Relaxed point defects in Dy2O3 (C2/m)

Each is one defect in a periodic cell, named by the atoms that it adds and removes. Nearby atoms may have rearranged, and its site needn't be the most stable one. Unless it was free, the lattice is the bulk crystal's, which may come from another functional.

One interstitial As atom (AsDy30O45, net moment 1 μB), relaxed in r2SCAN with the lattice free:
76
Lattice="-1.6089 0.0769 8.4564 7.1279 8.7148 0.0304 -3.242 17.6026 17.0669" pbc="T T T"
Dy 2.523 3.56 1.223
O 6.308 8.706 2.998
O 3.821 7.023 3.141
Dy 1.776 7.004 4.102
Dy 1.11 3.691 4.207
Dy 4.56 8.807 4.42
O 2.374 5.23 5.237
O 2.285 8.859 5.182
O -0.613 3.496 5.662
O 4.24 7.098 6.111
O 4.16 10.648 6.088
Dy -0.923 5.304 6.879
Dy -0.93 1.863 7.061
Dy 3.037 8.831 7.302
Dy 2.926 12.301 7.375
O 0.956 5.366 8.09
O 0.937 8.835 8.152
O 5.489 12.378 8.5
O 5.42 15.765 8.49
O 3.06 7.084 8.722
O 3.025 10.536 8.716
O 2.93 13.998 8.828
Dy 0.996 7.073 9.527
Dy 0.988 10.507 9.805
Dy 4.795 14.083 10.05
Dy 4.638 10.606 10.222
Dy 4.655 17.5 10.335
O -0.166 5.464 10.789
O -0.2 8.738 10.791
O -0.303 12.042 11.092
O 3.811 15.686 11.173
O 2.466 10.588 11.515
O 4.608 12.43 11.454
O 4.42 19.258 11.562
O 1.642 13.812 11.845
Dy -0.586 13.968 12.736
Dy 2.149 15.716 12.741
Dy -0.696 10.475 12.788
Dy 2.93 12.325 12.865
Dy 2.65 19.313 13.037
O -1.74 6.046 13.288
As -2.364 7.752 13.255
O 0.163 15.819 13.924
O -0.146 12.236 14.088
O -2.392 10.513 14.202
O -2.301 14.143 14.176
O 2.472 14.099 14.573
O 2.332 17.68 14.831
O 2.646 21.045 14.765
Dy -2.333 12.353 15.427
Dy -2.426 15.883 15.514
Dy -2.744 9.022 15.768
Dy 1.351 15.91 15.958
Dy 1.307 19.409 15.966
O -0.706 12.319 16.901
O -0.681 15.896 16.857
O -0.728 19.42 16.879
O -3.133 14.124 17.1
O 3.833 19.365 17.142
O -3.179 17.6 17.153
O 1.315 17.671 17.425
O 1.349 21.155 17.389
Dy -0.754 14.102 18.203
Dy -0.801 17.663 18.263
Dy 3.165 21.039 18.639
Dy 3.188 24.593 18.695
O -1.797 15.839 19.498
O -1.968 19.515 19.498
O 3.029 22.789 19.979
O 0.378 21.141 20.263
O 0.063 17.757 20.351
Dy -2.135 17.785 21.267
Dy 1.276 22.805 21.436
O -1.294 19.537 22.372
O -3.873 17.772 22.722
Dy -0.111 22.912 24.389
